Relaxed structures from a DFT study of these cases:
- an O vacancy with Mg in place of Hf beside it near the interface of amorphous HfO2 on amorphous In2O3
- an O vacancy near the interface of amorphous HfO2 on amorphous In2O3

They can include metastable forms and reference structures, such as a clean host or a free molecule. Learned potentials proposed many of the starting structures, and made any amorphous part.

A periodic cell (Hf39In52MgO157, charge +2), relaxed in r2SCAN:
249
Lattice="11 0 0 0 11 0 0 0 26.2338" pbc="T T T"
O 10.895 9.48 0.015
Hf 7.733 8.127 0.212
Hf 5.621 5.451 0.33
O 9.537 7.152 0.283
O 5.85 9.463 0.27
O 0.003 4.55 0.408
In 1.851 5.641 0.482
O 3.923 6.417 0.525
In 9.833 0.219 0.635
O 1.073 0.812 0.579
O 7.736 0.878 0.745
O 2.723 3.654 0.998
O 2.76 9.607 1.157
In 5.741 0.335 1.397
In 0.762 2.877 1.397
In 4.351 8.27 1.386
O 3.784 1.246 1.594
O 6.514 7.166 1.635
O 8.663 9.347 1.668
O 9.905 1.973 1.9
In 10.712 8.316 1.888
In 7.927 2.859 2.045
O 5.59 4.581 2.112
O 1.468 7.136 2.054
In 2.126 0.137 2.463
O 6.105 1.999 2.658
In 4.191 3.047 2.697
O 0.985 4.761 2.912
O 8.234 4.701 3.086
O 0.204 10.166 3.06
O 5.611 10.156 3.24
O 1.37 1.957 3.291
In 7.485 9.187 3.334
O 4.26 7.485 3.379
In 6.468 5.945 3.451
In 10.129 5.358 3.621
O 10.034 7.473 3.748
In 2.389 6.422 3.784
In 10.285 1.424 3.924
O 8.252 1.992 4.104
O 3.488 4.503 4.159
O 7.149 7.579 4.498
O 2.658 10.555 4.52
In 6.327 0.943 4.583
O 4.322 1.993 4.652
In 1.58 3.595 4.666
O 10.438 3.428 4.773
In 4.223 9.049 4.826
O 7.884 10.429 4.946
In 0.764 9.561 5.03
O 2.224 8.03 5.25
O 6.39 5.021 5.41
In 8.259 3.609 5.474
O 1.276 5.575 5.564
O 10.709 0.458 5.699
O 9.22 5.502 5.673
In 8.93 7.531 5.653
In 4.788 3.71 5.811
In 3.183 0.859 6.152
O 6.674 2.4 6.216
O 5.078 10.692 6.175
O 1.82 2.575 6.467
O 10.348 8.882 6.489
O 4.583 7.926 6.626
In 8.976 10.546 6.672
In 10.754 4.917 6.983
In 2.598 6.738 6.982
In 5.987 6.359 7.116
O 4.146 5.204 7.216
O 7.552 7.896 7.192
O 9.624 3.11 7.43
In 0.304 1.585 7.536
O 4.203 2.334 7.453
O 1.869 10.913 7.649
In 5.996 1.387 7.89
In 5.678 9.368 7.861
O 1.527 5.032 8.149
O 7.381 10.777 8.076
O 10.017 6.379 8.339
O 10.097 0.113 8.41
In 2.913 3.591 8.477
O 7.262 5.188 8.574
O 1.625 7.683 8.559
In 0.384 9.326 8.603
O 4.681 0.005 9.059
In 8.217 7.194 9.093
O 5.872 7.702 9.106
In 8.665 3.506 9.329
O 1.46 2.175 9.369
O 6.626 2.434 9.597
In 2.652 0.396 9.668
In 0.652 6.069 9.722
O 9.546 8.848 9.685
O 10.403 4.366 10.021
In 8.605 10.829 9.993
O 4.043 4.156 10.1
In 6.032 4.521 10.14
O 1.369 9.982 10.452
O 9.282 1.849 10.638
In 5.551 0.921 10.9
O 6.663 10.123 10.861
In 0.31 2.819 11.107
In 5.642 8.092 11.136
O 7.819 7.34 11.184
O 7.766 4.342 11.349
O 3.498 7.451 11.317
O 3.581 1.303 11.391
O 1.598 4.706 11.503
O 0.394 7.129 11.467
In 3.566 5.403 11.727
O 5.63 5.956 11.663
In 9.612 8.261 11.808
In 1.916 8.62 11.93
O 9.045 10.315 12.029
In 8.279 2.681 12.459
O 6.685 1.333 12.556
O 0.918 1.544 12.77
In 7.454 5.933 12.82
O 10.228 3.676 12.872
In 0.167 5.514 12.967
In 2.993 2.391 13.121
O 5.874 8.766 13.121
O 4.289 4.057 13.248
In 7.211 10.373 13.186
O 0.183 8.991 13.274
O 9.342 6.787 13.408
O 3.177 9.138 13.529
In 10.391 10.911 13.477
O 9.239 1.595 14.026
O 1.624 3.856 14.176
O 7.238 3.676 14.278
O 6.057 6.262 14.533
O 3.709 1.093 14.62
Hf 0.141 2.627 14.606
O 8.853 9.462 14.604
Hf 4.681 8.255 14.728
O 0.687 6.409 14.759
In 2.301 10.505 14.788
Hf 5.358 4.27 14.971
Hf 10.427 7.968 15.088
O 6.93 0.385 15.155
O 0.529 0.542 15.173
Hf 7.993 2.208 15.643
Mg 2.228 5.427 15.571
O 9.716 3.619 15.675
O 1.192 8.882 15.67
O 6.388 8.6 15.755
O 3.588 3.905 15.937
O 3.404 7.134 15.903
O 9.029 6.458 16.146
O 3.946 9.755 16.051
Hf 4.987 0.663 16.226
O 5.942 2.591 16.301
Hf 7.095 6.863 16.515
Hf 8.103 10.041 16.474
O 9.201 0.794 16.594
O 0.95 2.473 16.593
O 5.775 5.289 16.781
O 9.974 9.073 16.881
Hf 2.37 8.428 17.224
Hf 9.396 4.739 17.295
Hf 0.165 0.818 17.428
O 1.772 5.061 17.445
O 8.1 3.201 17.519
O 6.316 10.766 17.518
O 3.695 1.128 17.64
Hf 2.595 3.2 17.637
O 7.735 8.352 17.754
O 1.484 10.331 17.848
Hf 6.321 3.946 18.11
O 0.78 7.46 18.063
O 7.686 5.612 18.297
O 4.445 3.43 18.558
O 10.613 4.463 18.795
O 8.59 10.299 18.813
O 1.519 1.65 18.944
Hf 10.131 8.601 18.919
O 10.095 1.575 19.039
O 3.231 8.996 19.033
Hf 6.637 9.656 19.13
Hf 2.95 0.105 19.329
Hf 1.284 5.805 19.322
O 5.867 7.815 19.334
O 3.215 6.258 19.596
O 2.163 3.868 19.665
O 9.067 7.261 19.901
O 4.97 10.606 19.957
Hf 0.255 2.933 20.132
O 6.159 4.465 20.139
Hf 7.173 6.413 20.251
O 10.585 9.969 20.305
Hf 8.979 0.579 20.424
Hf 4.111 3.636 20.529
O 0.487 7.496 20.549
Hf 4.055 7.722 20.468
O 7.224 1.789 20.571
O 3.728 1.664 20.751
O 7.243 10.23 21.05
O 0.319 4.925 21.179
O 2.008 10.717 21.199
O 8.481 5.127 21.276
O 9.605 2.479 21.35
Hf 5.649 0.751 21.529
O 5.5 6.716 21.5
Hf 7.488 3.478 21.828
Hf 9.942 6.53 21.829
Hf 0.9 9.104 21.758
O 1.126 2.46 21.98
O 3.234 4.701 21.991
O 7.838 7.566 22.02
O 2.81 8.073 22.019
O 5.403 2.825 22.166
O 9.337 0.125 22.385
O 10.045 8.522 22.646
O 4.29 10.929 22.748
Hf 2.5 1.049 22.812
Hf 8.081 9.553 22.892
Hf 1.354 4.436 22.995
O 0.727 6.486 23.145
O 6.485 4.795 23.164
Hf 10.261 1.775 23.289
Hf 6.479 6.814 23.383
O 6.818 0.316 23.523
O 8.24 2.796 23.533
Hf 4.479 4.369 23.608
O 6.186 8.839 23.642
O 0.837 0.574 23.795
O 3.028 2.799 23.814
O 1.195 9.03 23.836
O 9.305 6.259 23.903
O 10.803 3.643 24.002
O 4.569 6.418 23.95
Hf 2.652 7.302 23.986
O 2.509 5.213 24.513
Hf 5.051 10.3 24.542
Hf 10.495 7.866 24.687
O 8.609 9.002 24.806
O 3.152 0.407 24.883
O 3.555 8.891 24.935
O 9.387 1.122 25.031
Hf 7.453 1.758 25.098
In 9.42 4.705 25.309
O 6.918 6.543 25.408
O 5.004 3.865 25.508
O 5.503 1.118 25.588
O 1.298 7.346 25.597
Hf 1.81 10.064 25.576
In 3.565 2.225 25.872
O 7.837 3.606 26.2

A periodic cell (Hf39In52MgO157, charge +2), relaxed in r2SCAN:
249
Lattice="11 0 0 0 11 0 0 0 26.2338" pbc="T T T"
Hf 7.714 8.118 0.199
Hf 5.616 5.439 0.305
O 9.518 7.15 0.259
O 5.811 9.461 0.261
O 10.954 4.569 0.396
In 1.805 5.656 0.493
O 3.907 6.394 0.49
O 1.026 0.837 0.577
In 9.811 0.23 0.663
O 7.696 0.89 0.759
O 2.681 3.664 0.993
O 2.745 9.67 1.112
In 4.257 8.264 1.31
In 5.688 0.341 1.393
In 0.715 2.909 1.414
O 3.744 1.269 1.595
O 6.504 7.141 1.579
O 8.656 9.367 1.623
In 10.739 8.314 1.847
O 9.864 1.998 1.926
In 7.879 2.874 2.03
O 1.516 7.197 2.011
O 5.579 4.593 2.099
In 2.082 0.157 2.448
O 6.065 2.014 2.649
In 4.17 3.073 2.675
O 0.934 4.718 2.899
O 0.188 10.157 3.037
O 8.169 4.708 3.16
O 5.605 10.197 3.247
O 1.306 1.95 3.316
O 4.294 7.469 3.334
In 7.5 9.274 3.296
In 6.294 6.063 3.433
In 10.109 5.383 3.583
In 2.358 6.426 3.718
O 10.011 7.486 3.694
In 10.241 1.491 3.977
O 8.211 2.019 4.086
O 3.473 4.535 4.128
O 7.106 7.665 4.44
O 2.656 10.58 4.509
In 6.312 0.974 4.588
O 4.304 2.033 4.644
In 1.566 3.604 4.636
In 4.235 9.067 4.779
O 10.387 3.478 4.91
O 7.913 10.469 4.938
In 0.761 9.581 4.997
O 2.235 8.05 5.174
In 8.113 3.77 5.277
O 6.301 5.123 5.386
O 1.273 5.61 5.518
In 8.883 7.604 5.568
O 10.727 0.497 5.725
O 9.174 5.582 5.67
In 4.752 3.745 5.8
In 3.199 0.893 6.133
O 5.092 10.719 6.126
O 6.665 2.494 6.197
O 1.847 2.621 6.464
O 10.34 8.896 6.454
O 4.574 7.958 6.603
In 9.003 10.586 6.671
In 10.75 4.868 6.845
In 2.591 6.762 6.891
O 4.1 5.232 7.199
In 5.948 6.391 7.167
O 7.545 7.954 7.153
O 4.221 2.357 7.466
In 0.34 1.65 7.585
O 9.832 3.171 7.719
O 1.898 10.968 7.651
In 5.702 9.435 7.806
In 6.064 1.498 7.921
O 1.476 5.059 8.126
O 7.425 10.851 8.073
O 10.13 0.149 8.429
O 1.574 7.744 8.412
In 2.921 3.657 8.452
O 9.798 6.011 8.496
O 7.191 5.245 8.603
In 0.453 9.448 8.569
O 4.75 0.012 9.028
In 8.178 7.286 9.054
O 5.884 7.785 9.082
O 1.536 2.21 9.418
In 9.058 4.021 9.481
In 2.75 0.43 9.629
In 0.594 6.254 9.556
O 9.648 8.822 9.63
O 6.595 2.379 9.717
In 8.67 10.938 9.993
O 4.054 4.225 10.07
In 6.094 4.411 10.165
O 1.465 10.007 10.423
O 10.733 4.625 10.63
O 9.462 1.998 10.668
In 5.623 0.885 10.921
O 6.747 10.108 10.873
In 5.674 8.08 11.124
In 0.48 2.746 11.232
O 7.887 7.418 11.153
O 3.656 1.239 11.385
O 7.924 4.376 11.354
O 0.589 7.135 11.42
O 3.566 7.426 11.375
O 5.719 5.93 11.624
In 9.731 8.292 11.735
In 3.653 5.383 11.76
In 2.014 8.669 11.915
O 9.14 10.347 11.987
O 1.948 4.233 12.144
O 6.828 1.307 12.548
In 8.418 2.669 12.464
In 7.546 6.028 12.745
In 0.161 5.498 12.776
O 1.046 1.507 12.947
In 3.112 2.405 13.034
O 10.41 3.616 13.124
O 5.917 8.712 13.126
O 4.517 3.98 13.222
O 0.237 8.972 13.248
In 7.261 10.326 13.156
O 9.445 6.815 13.324
O 3.236 9.231 13.506
In 10.38 10.842 13.563
O 9.315 1.563 14.092
O 7.346 3.58 14.268
O 6.318 6.153 14.508
O 3.74 1.08 14.606
O 8.873 9.424 14.581
Hf 0.2 2.546 14.725
O 2.181 3.651 14.741
O 0.701 6.3 14.671
Hf 4.66 8.33 14.739
In 2.291 10.539 14.778
Hf 5.561 4.228 14.864
Hf 10.51 7.917 15.068
O 6.921 0.35 15.157
O 0.488 0.475 15.267
O 1.259 8.822 15.609
Hf 8.004 2.129 15.673
O 3.299 3.701 15.743
Mg 2.213 5.572 15.683
O 9.743 3.53 15.759
O 6.389 8.556 15.761
O 3.461 7.134 15.889
O 3.943 9.771 16.057
Hf 4.964 0.666 16.231
O 9.067 6.431 16.16
O 5.885 2.602 16.259
Hf 7.104 6.825 16.502
Hf 8.09 9.971 16.471
O 9.152 0.744 16.633
O 0.86 2.365 16.706
O 5.681 5.268 16.708
O 10.026 9.17 16.87
Hf 2.345 8.446 17.23
Hf 9.362 4.693 17.308
Hf 0.084 0.672 17.492
O 8.024 3.175 17.517
O 1.774 4.982 17.47
O 6.286 10.723 17.506
O 3.661 1.139 17.656
Hf 2.466 3.064 17.773
O 7.783 8.3 17.764
O 1.554 10.308 17.822
O 0.762 7.417 18.014
Hf 6.244 3.95 18.068
O 7.61 5.585 18.256
O 4.345 3.49 18.495
O 10.576 4.43 18.805
Hf 10.026 8.547 18.85
O 8.538 10.276 18.82
O 1.46 1.574 19.007
O 10.035 1.551 19.058
O 3.203 8.942 19.072
Hf 6.597 9.618 19.121
Hf 1.246 5.768 19.323
O 5.827 7.781 19.323
Hf 2.937 0.057 19.361
O 3.191 6.161 19.616
O 2.09 3.806 19.706
O 9.034 7.178 19.889
O 4.946 10.595 19.938
O 6.11 4.426 20.101
Hf 0.179 2.899 20.174
Hf 7.133 6.378 20.235
O 10.579 9.911 20.209
Hf 8.917 0.554 20.428
Hf 4.083 3.647 20.519
O 0.462 7.428 20.521
Hf 4.026 7.642 20.472
O 7.186 1.767 20.576
O 3.714 1.661 20.713
O 7.196 10.211 21.042
O 0.266 4.879 21.189
O 1.975 10.692 21.206
O 8.423 5.092 21.274
O 9.542 2.457 21.374
Hf 5.605 0.739 21.517
O 5.47 6.643 21.489
Hf 0.863 9.053 21.707
Hf 7.444 3.45 21.845
Hf 9.905 6.49 21.813
O 1.066 2.412 21.998
O 3.19 4.666 21.985
O 7.79 7.553 21.991
O 2.775 8.034 22
O 5.359 2.817 22.154
O 9.33 0.081 22.365
O 10.014 8.49 22.599
O 4.251 10.918 22.737
Hf 2.454 1.026 22.83
Hf 8.042 9.525 22.878
Hf 1.313 4.411 23.011
O 0.688 6.459 23.136
O 6.449 4.765 23.18
Hf 10.217 1.745 23.31
Hf 6.451 6.791 23.369
O 6.787 0.3 23.518
O 8.204 2.774 23.547
Hf 4.438 4.355 23.61
O 6.146 8.818 23.623
O 0.805 0.561 23.845
O 2.973 2.788 23.81
O 1.16 9.02 23.793
O 9.262 6.243 23.876
O 4.538 6.403 23.936
O 10.758 3.616 24.004
Hf 2.615 7.287 23.977
O 2.476 5.202 24.506
Hf 5.02 10.286 24.536
Hf 10.468 7.853 24.656
O 8.581 8.977 24.772
O 3.128 0.404 24.868
O 3.517 8.88 24.922
O 9.338 1.089 25.038
Hf 7.409 1.741 25.107
In 9.381 4.706 25.298
O 6.907 6.532 25.377
O 4.965 3.842 25.503
Hf 1.758 10.073 25.541
O 5.464 1.105 25.582
O 1.265 7.35 25.574
In 3.509 2.222 25.874
O 7.789 3.617 26.198
O 10.861 9.489 26.219

A periodic cell (Hf39In52MgO157, charge +3, net moment 1 μB), relaxed in r2SCAN:
249
Lattice="11 0 0 0 11 0 0 0 26.2338" pbc="T T T"
O 10.873 9.461 0.002
Hf 7.72 8.102 0.197
Hf 5.601 5.435 0.309
O 9.522 7.151 0.309
O 5.84 9.463 0.262
O 10.947 4.523 0.424
In 1.834 5.57 0.437
O 3.89 6.382 0.539
In 9.786 0.188 0.649
O 1.044 0.774 0.567
O 7.704 0.875 0.743
O 2.681 3.614 0.974
O 2.692 9.542 1.193
In 0.718 2.799 1.278
In 4.345 8.262 1.329
In 5.72 0.335 1.393
O 3.761 1.227 1.584
O 6.467 7.158 1.591
O 8.633 9.371 1.64
O 9.867 1.961 1.898
In 10.66 8.35 1.876
In 7.892 2.877 2.036
O 1.444 7.116 2.039
O 5.583 4.573 2.095
In 2.1 0.146 2.458
O 6.087 1.996 2.657
In 4.18 3.042 2.673
O 1.018 5.004 2.854
O 0.188 10.175 3.04
O 8.171 4.723 3.13
O 1.337 2.034 3.23
O 5.579 10.178 3.236
In 7.471 9.264 3.316
In 6.342 6.023 3.434
O 4.291 7.493 3.362
In 10.091 5.409 3.557
O 10.014 7.509 3.714
In 2.447 6.462 3.798
In 10.267 1.518 3.943
O 8.236 2.059 4.111
O 3.495 4.529 4.114
O 7.124 7.638 4.442
O 2.631 10.613 4.512
In 6.308 0.987 4.603
O 4.303 2.035 4.642
In 1.599 3.64 4.611
O 10.461 3.543 4.743
In 4.223 9.103 4.802
O 7.877 10.489 4.931
In 0.744 9.611 5.019
O 2.226 8.088 5.199
In 8.136 3.76 5.346
O 6.324 5.106 5.394
O 1.328 5.617 5.537
O 9.2 5.57 5.644
In 8.881 7.594 5.601
O 10.7 0.523 5.697
In 4.76 3.744 5.81
O 5.064 10.724 6.134
In 3.178 0.907 6.151
O 6.657 2.48 6.216
O 1.815 2.629 6.43
O 10.312 8.922 6.452
O 4.558 7.968 6.614
In 8.968 10.608 6.664
In 10.781 4.912 6.845
In 2.605 6.791 6.94
O 4.105 5.241 7.19
In 5.941 6.396 7.17
O 7.526 7.942 7.156
O 4.194 2.371 7.459
In 0.31 1.66 7.561
O 9.77 3.197 7.587
O 1.862 10.974 7.644
In 5.662 9.441 7.84
In 6.024 1.494 7.943
O 1.482 5.076 8.135
O 7.383 10.845 8.069
O 10.091 0.167 8.408
O 9.79 6.049 8.444
O 1.539 7.755 8.426
In 2.902 3.658 8.469
O 7.192 5.228 8.6
In 0.412 9.458 8.575
O 4.692 0.025 9.039
In 8.157 7.284 9.066
O 5.864 7.775 9.088
O 1.486 2.216 9.381
In 8.999 3.999 9.422
In 0.558 6.246 9.561
O 9.604 8.837 9.624
In 2.695 0.442 9.656
O 6.542 2.379 9.729
In 8.619 10.946 9.987
O 4.043 4.264 10.051
In 6.071 4.423 10.171
O 1.415 10.01 10.43
O 9.383 1.999 10.606
O 10.662 4.595 10.554
In 5.548 0.905 10.95
O 6.688 10.124 10.87
In 5.651 8.099 11.136
In 0.408 2.725 11.197
O 7.849 7.417 11.165
O 7.88 4.377 11.345
O 3.582 1.3 11.406
O 0.539 7.118 11.42
O 3.54 7.46 11.38
O 5.688 5.952 11.624
In 3.626 5.411 11.747
In 9.688 8.289 11.726
In 1.96 8.662 11.924
O 1.897 4.262 11.991
O 9.103 10.348 11.976
In 8.361 2.669 12.452
O 6.768 1.317 12.557
In 0.16 5.448 12.755
In 7.494 5.992 12.761
O 0.957 1.451 12.887
In 3.017 2.488 13.08
O 10.327 3.594 13.054
O 5.856 8.759 13.144
In 7.24 10.347 13.149
O 4.444 4.049 13.248
O 0.18 8.957 13.235
O 9.401 6.774 13.308
In 10.387 10.862 13.524
O 3.142 9.204 13.556
O 9.241 1.532 14.061
O 7.298 3.591 14.284
O 1.841 3.683 14.529
O 6.233 6.19 14.529
O 3.74 1.13 14.618
O 0.712 6.33 14.612
O 8.818 9.403 14.568
Hf 0.166 2.564 14.693
Hf 4.634 8.312 14.745
In 2.287 10.594 14.782
Hf 5.477 4.239 14.922
Hf 10.404 7.817 14.983
O 6.91 0.339 15.162
O 0.49 0.492 15.266
Mg 2.219 5.46 15.593
Hf 8.002 2.154 15.659
O 9.718 3.531 15.744
O 1.085 8.856 15.673
O 6.322 8.549 15.822
O 3.584 3.888 15.926
O 3.36 7.16 15.88
O 9.042 6.383 16.101
O 3.89 9.776 16.056
Hf 4.977 0.673 16.222
O 5.937 2.575 16.305
Hf 8.083 10.006 16.435
Hf 7.098 6.818 16.495
O 9.184 0.724 16.618
O 0.894 2.42 16.702
O 5.731 5.274 16.764
O 10.019 8.986 16.82
Hf 2.341 8.437 17.238
Hf 9.384 4.688 17.316
Hf 0.128 0.764 17.491
O 8.071 3.163 17.547
O 1.766 5.03 17.454
O 6.311 10.721 17.514
O 3.675 1.115 17.651
Hf 2.545 3.155 17.688
O 7.883 8.316 17.708
O 1.476 10.293 17.864
Hf 6.295 3.933 18.096
O 0.783 7.433 18.075
O 7.665 5.591 18.277
O 4.415 3.427 18.543
O 10.602 4.44 18.819
O 8.61 10.266 18.815
Hf 10.107 8.549 18.919
O 1.506 1.601 19.003
O 3.236 8.963 19.02
O 10.064 1.565 19.067
Hf 6.655 9.62 19.117
Hf 2.957 0.075 19.341
Hf 1.285 5.776 19.327
O 5.9 7.773 19.278
O 3.216 6.227 19.611
O 2.151 3.833 19.677
O 9.055 7.219 19.911
O 4.981 10.546 19.964
O 6.152 4.426 20.134
Hf 0.233 2.907 20.157
Hf 7.166 6.372 20.25
O 10.585 9.921 20.3
Hf 8.97 0.541 20.44
Hf 4.116 3.605 20.528
Hf 4.068 7.7 20.456
O 7.224 1.749 20.587
O 0.473 7.45 20.55
O 3.747 1.626 20.735
O 7.25 10.191 21.045
O 0.313 4.884 21.196
O 2.011 10.675 21.205
O 8.479 5.086 21.271
O 9.593 2.446 21.381
Hf 5.649 0.712 21.529
O 5.502 6.699 21.485
Hf 7.49 3.442 21.834
Hf 9.938 6.49 21.834
Hf 0.898 9.06 21.753
O 1.12 2.416 21.989
O 3.232 4.659 21.99
O 7.839 7.526 22.026
O 2.815 8.035 22.01
O 5.402 2.792 22.17
O 9.339 0.084 22.396
O 10.045 8.482 22.65
O 4.282 10.9 22.75
Hf 2.489 1.006 22.817
Hf 8.081 9.511 22.889
Hf 1.353 4.397 22.995
O 0.729 6.452 23.149
O 6.479 4.769 23.155
Hf 10.26 1.732 23.303
Hf 6.464 6.788 23.376
O 6.815 0.292 23.519
O 8.248 2.803 23.562
Hf 4.481 4.328 23.601
O 6.178 8.812 23.638
O 0.833 0.529 23.809
O 3.025 2.759 23.81
O 1.198 8.988 23.836
O 9.311 6.217 23.912
O 10.824 3.59 24.023
O 4.561 6.38 23.955
Hf 2.645 7.267 23.983
O 2.503 5.176 24.514
Hf 5.043 10.272 24.539
Hf 10.491 7.824 24.69
O 8.602 8.966 24.798
O 3.141 0.361 24.892
O 9.373 1.098 25.043
O 3.552 8.848 24.962
Hf 7.434 1.73 25.093
In 9.391 4.631 25.271
O 6.916 6.516 25.392
O 4.989 3.835 25.506
O 5.485 1.098 25.574
O 1.292 7.313 25.61
Hf 1.792 10.021 25.573
In 3.561 2.193 25.856
O 7.802 3.591 26.204

A periodic cell (Hf39In52MgO157), relaxed in r2SCAN:
249
Lattice="11 0 0 0 11 0 0 0 26.2338" pbc="T T T"
O 10.9 9.469 0.005
Hf 7.747 8.117 0.219
Hf 5.647 5.386 0.32
O 9.556 7.106 0.267
O 5.881 9.448 0.26
O 0.045 4.553 0.371
In 1.864 5.672 0.526
O 3.96 6.378 0.537
In 9.893 0.232 0.635
O 1.12 0.801 0.561
O 7.767 0.857 0.785
O 2.747 3.638 1.005
O 2.845 9.618 1.146
In 5.744 0.315 1.402
In 0.784 2.91 1.432
In 4.385 8.227 1.395
O 3.791 1.228 1.613
O 6.538 7.168 1.657
O 8.695 9.309 1.671
O 9.933 1.985 1.897
In 10.745 8.287 1.888
In 7.936 2.852 2.052
O 5.622 4.563 2.122
O 1.525 7.193 2.062
In 2.141 0.123 2.457
O 6.108 1.986 2.652
In 4.198 3.041 2.692
O 1.003 4.712 2.899
O 0.222 10.157 3.044
O 8.261 4.69 3.099
O 5.636 10.136 3.242
O 1.383 1.927 3.306
In 7.514 9.163 3.336
O 4.29 7.457 3.394
In 6.487 5.94 3.458
In 10.169 5.338 3.635
In 2.381 6.409 3.77
O 10.061 7.46 3.761
In 10.301 1.426 3.925
O 8.262 1.968 4.089
O 3.504 4.495 4.16
O 7.182 7.565 4.514
O 2.68 10.542 4.518
In 6.343 0.932 4.577
O 4.338 1.984 4.653
In 1.584 3.587 4.662
O 10.438 3.408 4.798
In 4.237 9.034 4.822
O 7.9 10.415 4.945
In 0.782 9.55 5.013
O 2.24 8.021 5.25
O 6.402 5.016 5.415
In 8.284 3.592 5.465
O 1.271 5.573 5.553
O 10.733 0.452 5.693
O 9.225 5.489 5.672
In 8.966 7.517 5.676
In 4.797 3.711 5.804
In 3.198 0.857 6.15
O 6.691 2.394 6.206
O 5.095 10.694 6.175
O 1.841 2.57 6.466
O 10.376 8.889 6.479
O 4.605 7.929 6.619
In 9.002 10.546 6.663
In 10.755 4.917 6.996
In 2.599 6.733 6.98
In 6.002 6.362 7.115
O 4.159 5.208 7.211
O 7.566 7.909 7.195
O 9.633 3.099 7.437
In 0.322 1.593 7.534
O 4.22 2.342 7.455
O 1.893 10.918 7.653
In 6.014 1.394 7.885
In 5.703 9.369 7.854
O 1.543 5.038 8.143
O 7.402 10.787 8.061
O 10.056 6.445 8.273
O 10.125 0.113 8.398
In 2.932 3.604 8.484
O 7.276 5.193 8.569
O 1.69 7.697 8.579
In 0.416 9.313 8.598
O 4.696 0.01 9.058
In 8.268 7.186 9.075
O 5.868 7.698 9.094
In 8.692 3.524 9.333
O 1.48 2.187 9.37
O 6.632 2.442 9.594
In 2.666 0.409 9.672
In 0.642 6.088 9.706
O 9.574 8.861 9.672
O 10.42 4.381 10.023
In 8.636 10.844 9.973
O 4.056 4.184 10.106
In 6.048 4.533 10.143
O 1.384 9.998 10.457
O 9.295 1.858 10.628
O 6.703 10.132 10.836
In 5.57 0.922 10.891
In 0.324 2.861 11.109
In 5.676 8.079 11.119
O 7.857 7.338 11.157
O 7.787 4.347 11.343
O 3.603 1.33 11.389
O 3.543 7.484 11.415
O 1.621 4.737 11.512
O 0.434 7.164 11.465
O 5.654 5.954 11.671
In 3.583 5.422 11.752
In 9.645 8.278 11.791
In 1.953 8.669 11.962
O 9.107 10.335 11.996
In 8.296 2.688 12.449
O 6.71 1.329 12.539
O 0.906 1.563 12.769
In 7.491 5.945 12.812
O 10.226 3.695 12.888
In 0.182 5.531 12.964
In 2.991 2.382 13.137
O 5.943 8.76 13.084
In 7.266 10.377 13.147
O 4.277 4.075 13.299
O 0.207 9.012 13.307
O 9.374 6.822 13.389
O 3.198 9.295 13.525
In 10.434 10.948 13.456
O 9.241 1.606 14.025
O 1.632 3.852 14.18
O 7.207 3.669 14.263
Hf 0.141 2.663 14.607
O 6.211 6.233 14.554
O 8.833 9.514 14.552
O 3.663 1.11 14.661
Hf 4.702 8.344 14.664
O 0.621 6.338 14.821
Hf 5.359 4.31 14.997
In 2.283 10.452 14.977
O 6.9 0.419 15.125
Hf 10.438 7.995 15.08
O 0.526 0.566 15.203
Mg 2.269 5.383 15.513
Hf 7.991 2.252 15.631
O 9.706 3.668 15.648
O 3.519 7.041 15.592
O 1.257 8.725 15.687
O 6.439 8.617 15.759
O 3.561 3.899 16.031
O 4.057 9.775 16.016
O 9.029 6.527 16.143
Hf 5.024 0.659 16.155
O 5.947 2.622 16.302
Hf 8.083 10.065 16.434
Hf 7.088 6.896 16.521
O 9.156 0.84 16.581
O 0.941 2.538 16.638
O 5.762 5.329 16.815
O 9.966 9.242 16.804
Hf 2.28 7.962 17.185
Hf 9.412 4.809 17.257
Hf 0.121 0.805 17.41
O 8.125 3.254 17.501
O 2.082 5.9 17.463
O 6.296 10.783 17.501
O 3.642 1.125 17.58
Hf 2.737 2.966 17.604
O 7.796 8.38 17.822
O 1.463 10.329 17.765
Hf 6.353 3.976 18.113
O 0.492 7.545 18.187
O 7.724 5.645 18.291
O 4.515 3.365 18.566
O 10.736 4.557 18.674
Hf 9.904 8.675 18.813
O 8.508 10.407 18.805
O 1.475 1.561 18.965
O 10.056 1.623 19.017
O 3.096 8.725 18.966
Hf 6.587 9.671 19.113
Hf 2.8 10.96 19.221
O 5.841 7.821 19.342
O 2.121 3.882 19.436
Hf 1.265 5.904 19.359
O 4.821 10.571 19.8
O 3.3 6.016 19.879
O 9.113 7.236 19.942
Hf 0.26 2.949 20.085
O 6.138 4.555 20.099
Hf 7.188 6.448 20.244
O 10.541 9.938 20.261
Hf 8.919 0.633 20.413
O 7.164 1.848 20.509
Hf 4.045 3.86 20.464
Hf 4.056 7.658 20.506
O 3.643 1.752 20.639
O 0.604 7.404 20.72
O 7.114 10.302 21.04
Hf 5.432 0.898 21.228
O 0.294 4.886 21.17
O 2.063 10.661 21.154
O 9.587 2.491 21.321
O 8.444 5.125 21.296
O 5.519 6.674 21.521
Hf 0.871 9.101 21.747
Hf 7.424 3.497 21.836
Hf 9.932 6.519 21.845
O 1.121 2.469 21.933
O 5.31 2.931 22.039
O 7.824 7.58 22.002
O 3.122 4.659 22.055
O 2.853 8.077 22.059
O 9.275 0.124 22.352
O 10.041 8.518 22.646
O 4.444 0.105 22.73
Hf 2.491 1.06 22.762
Hf 8.034 9.559 22.901
Hf 1.292 4.424 23.039
O 6.471 4.747 23.224
O 0.653 6.428 23.244
Hf 10.224 1.759 23.26
Hf 6.511 6.778 23.391
O 8.131 2.659 23.475
Hf 4.435 4.345 23.621
O 6.126 8.786 23.586
O 0.807 0.544 23.659
O 2.979 2.764 23.847
O 1.204 9 23.821
O 6.992 0.114 23.884
O 9.219 6.256 23.891
O 10.701 3.628 23.978
O 4.576 6.377 23.953
Hf 2.672 7.279 23.994
O 2.491 5.198 24.541
Hf 5.088 10.289 24.533
Hf 10.504 7.844 24.674
O 3.132 0.338 24.812
O 8.607 8.929 24.785
O 3.596 8.847 24.931
O 9.443 1.18 25.063
Hf 7.459 1.7 25.136
In 9.411 4.751 25.359
O 6.908 6.538 25.429
O 4.971 3.831 25.508
O 5.466 1.127 25.62
O 1.344 7.401 25.619
Hf 1.853 9.973 25.597
In 3.518 2.159 25.879
O 7.816 3.645 26.221
